Relaxed structures: In0.5Al0.5As/In0.875Al0.125P on InP(001)

Each layer is strained to the substrate's lattice, and an alloy is one quasirandom cell.

A superlattice of the two layers (Al15As24In33P24), relaxed in r2SCAN:
96
Lattice="8.3226 0 0 0 8.3226 0 0 0 34.8617" pbc="T T T"
Al 4.173 4.174 0.685
Al 8.309 4.174 0.666
Al 4.175 8.311 0.687
In 8.304 8.312 0.68
As 2.077 4.162 1.982
As 2.188 0.005 2.097
As 6.243 4.251 2.053
As 6.128 8.236 2.169
In 2.12 2.122 3.616
In 6.208 2.118 3.605
In 2.117 6.207 3.61
Al 6.21 6.207 3.569
As 8.206 6.239 4.992
As -0.001 2.079 5.124
As 4.286 6.128 5.108
As 4.167 2.187 5.24
Al 4.197 4.198 6.632
In 8.281 4.2 6.633
In 4.2 8.282 6.63
In 8.279 8.28 6.631
As 2.186 4.278 8.041
As 6.128 4.165 8.161
As 2.078 8.216 8.154
As 6.24 0.001 8.273
Al 2.112 6.212 9.548
In 2.116 2.118 9.555
Al 6.21 2.113 9.563
Al 6.211 6.214 9.556
As 8.322 6.13 10.852
As 8.214 2.186 10.968
As 4.163 6.242 10.96
As 4.276 2.079 11.077
Al 4.193 4.196 12.369
Al 8.286 4.197 12.366
Al 4.195 8.287 12.381
In 8.282 8.283 12.379
As 2.08 4.168 13.644
As 6.237 4.285 13.775
As 2.189 8.32 13.767
As 6.123 8.206 13.897
In 2.125 2.125 15.277
In 6.2 2.121 15.285
In 2.121 6.202 15.293
Al 6.202 6.204 15.328
As 8.234 6.237 16.706
As 0.005 2.08 16.778
As 4.252 6.115 16.842
As 4.159 2.201 16.914
In 8.312 4.176 18.315
In 4.171 8.305 18.31
In 8.312 8.302 18.31
Al 4.172 4.173 18.365
P 2.173 4.17 19.695
P 6.15 4.16 19.711
P 6.243 0 19.781
P 2.079 8.316 19.766
In 2.096 2.097 21.224
In 6.229 2.096 21.22
In 2.095 6.227 21.214
In 6.228 6.226 21.212
P 4.175 2.08 22.717
P 8.311 2.087 22.694
P 4.163 6.243 22.687
P 8.321 6.233 22.663
In 4.184 4.179 24.163
In 8.3 4.178 24.157
In 4.183 8.305 24.169
In 8.3 8.303 24.165
P 2.088 0 25.606
P 2.08 4.161 25.58
P 6.243 4.265 25.673
P 6.231 8.218 25.698
In 6.226 2.094 27.048
In 2.101 2.095 27.05
In 2.098 6.227 27.051
Al 6.228 6.226 27.051
P 8.221 6.244 28.381
P 0.002 2.076 28.473
P 4.164 2.174 28.547
P 4.266 6.147 28.456
Al 4.18 4.179 29.849
In 8.306 4.183 29.884
In 4.18 8.302 29.886
In 8.305 8.299 29.897
P 2.203 4.177 31.207
P 6.119 4.163 31.236
P 2.085 8.314 31.34
P 6.239 0 31.373
In 2.123 2.125 32.759
In 6.204 2.124 32.769
In 2.122 6.204 32.759
In 6.202 6.201 32.767
P 8.317 2.197 34.198
P 0.002 6.126 34.179
P 4.172 2.085 34.32
P 4.16 6.24 34.303
